Relaxed surfaces of AgPb8Li6Cl24 (C2)

Miller indices refer to the conventional cell with roughly a = 12.7 Å, b = 25.2 Å, c = 14.3 Å, beta = 112.6°. A slab's termination, or an adsorbate's site, needn't be the most stable one. Unless it was free, the lattice is the bulk crystal's, which may come from another functional.

A (100) slab (4 Ag, 96 Cl, 24 Li and 32 Pb atoms), relaxed in r2SCAN with the first 60 atoms held:
156
Lattice="14.4079 0 0 0 25.3749 0 0 0 24.5289" pbc="T T F"
Cl 9.45 23.193 10.646
Cl 9.781 6.359 10.735
Cl 2.222 6.513 10.698
Cl 2.233 10.55 10.673
Cl 12.976 12.281 10.736
Cl 5.841 12.814 10.745
Cl 9.443 19.096 10.672
Cl 9.519 1.928 10.811
Cl 2.298 2.084 10.758
Cl 5.909 4.226 10.815
Cl 13.064 4.261 10.807
Cl 13.063 8.545 10.779
Cl 9.877 10.392 10.761
Cl 2.383 14.757 10.79
Cl 9.518 15.064 10.752
Cl 6.012 16.8 10.843
Cl 6.049 21.143 10.782
Cl 6.105 8.474 10.876
Cl 13.189 16.833 10.875
Cl 2.361 18.803 10.893
Cl 12.976 21.125 10.928
Cl 2.393 23.448 10.914
Cl 6.057 25.341 10.889
Cl 13.197 25.35 10.958
Li 8.516 8.259 11.176
Li 8.414 25.24 11.156
Li 1.164 8.55 11.342
Li 1.22 16.774 11.282
Li 8.317 17.065 11.307
Li 1.197 0.086 11.353
Li 5.862 4.087 13.247
Li 13.173 4.377 13.222
Li 5.885 12.773 13.175
Li 5.917 21.238 13.186
Li 13.076 12.553 13.373
Li 12.974 20.947 13.352
Cl 4.72 6.116 13.636
Cl 8.514 8.437 13.601
Cl 4.689 10.761 13.615
Cl 1.025 12.654 13.64
Cl 8.293 12.662 13.571
Cl 4.698 2.07 13.739
Cl 1.07 4.113 13.686
Cl 8.3 4.145 13.654
Cl 1.033 8.455 13.746
Cl 11.971 14.616 13.718
Cl 1.173 16.913 13.714
Cl 8.426 16.948 13.722
Cl 0.977 21.161 13.652
Cl 8.426 21.233 13.75
Cl 1.241 0.126 13.784
Cl 11.971 2.376 13.777
Cl 4.784 14.772 13.77
Cl 11.709 19.046 13.794
Cl 4.859 19.2 13.831
Cl 11.613 23.08 13.768
Cl 8.514 24.968 13.793
Cl 12.046 6.409 13.857
Cl 12.039 10.506 13.883
Cl 4.849 23.238 13.856
Li 8.339 0.069 7.537
Cl 7.205 18.746 7.642
Cl 7.144 23.439 7.583
Cl 3.508 25.359 7.635
Cl 10.697 25.363 7.629
Cl 0.001 1.986 7.716
Cl 7.223 2.095 7.703
Cl 3.396 8.478 7.679
Li 8.379 8.565 7.692
Cl 0.004 15.083 7.737
Cl 3.534 16.808 7.694
Cl 10.741 16.798 7.677
Li 1.237 17.081 7.664
Cl 10.922 21.111 7.672
Li 1.171 25.339 7.724
Cl 10.833 4.188 7.757
Cl 3.621 4.263 7.781
Cl 14.164 6.367 7.789
Cl 7.302 6.518 7.804
Cl 10.843 8.539 7.799
Cl 14.079 10.31 7.804
Cl 7.274 10.594 7.81
Cl 3.663 12.779 7.826
Cl 7.192 14.698 7.755
Li 8.343 16.731 7.807
Cl 0.06 19.092 7.838
Li 1.06 8.243 7.893
Cl 10.992 12.199 7.856
Cl 3.495 21.127 7.878
Cl 0.102 23.262 7.863
Pb 8.338 21.119 8.965
Pb 1.081 4.245 9.227
Ag 11.952 6.305 9.218
Pb 1.325 12.903 9.188
Pb 11.971 23.389 9.244
Pb 4.764 2.016 9.256
Pb 11.953 2.043 9.278
Pb 8.515 4.267 9.27
Pb 4.746 6.463 9.288
Pb 11.977 10.297 9.292
Pb 4.73 10.513 9.274
Pb 11.989 14.94 9.304
Ag 4.769 14.979 9.254
Pb 4.77 18.704 9.28
Pb 11.952 18.985 9.271
Pb 4.764 23.369 9.257
Pb 8.26 12.852 9.395
Pb 1.263 21.146 9.53
Pb 5.819 8.458 14.999
Pb 13.23 0.165 15.134
Pb 9.501 2.252 15.225
Pb 2.311 6.016 15.249
Pb 2.336 19.15 15.241
Pb 9.513 22.985 15.237
Pb 5.757 0.216 15.34
Ag 2.313 2.291 15.275
Pb 9.538 6.297 15.258
Pb 2.318 10.681 15.272
Pb 9.518 10.702 15.284
Pb 2.318 14.703 15.272
Pb 9.537 14.73 15.251
Pb 6.001 16.933 15.302
Pb 12.975 16.955 15.259
Ag 9.538 18.993 15.311
Pb 2.351 23.201 15.255
Pb 13.152 8.431 15.564
Li 6.022 20.931 16.636
Cl 3.419 0.092 16.703
Li 13.147 4.043 16.721
Cl 7.022 6.405 16.691
Cl 3.587 8.44 16.651
Cl 6.98 10.575 16.666
Cl 3.461 16.95 16.748
Cl 7.326 19.054 16.74
Cl 14.188 19.205 16.725
Cl 10.647 21.226 16.73
Cl 7.411 22.998 16.725
Cl 14.216 23.281 16.719
Cl 10.497 24.886 16.673
Cl 14.298 2.011 16.774
Cl 7.078 2.396 16.792
Cl 3.547 4.121 16.835
Li 5.911 12.651 16.804
Cl 7.081 14.673 16.813
Cl 14.267 14.783 16.826
Cl 10.656 16.875 16.772
Li 13.11 21.253 16.837
Cl 10.749 4.11 16.852
Li 5.844 4.393 16.865
Cl 14.285 6.059 16.887
Cl 10.567 8.423 16.857
Cl 14.346 10.751 16.946
Cl 3.574 12.672 16.894
Cl 10.793 12.675 16.9
Cl 3.686 21.165 16.85
Li 13.151 12.756 16.992
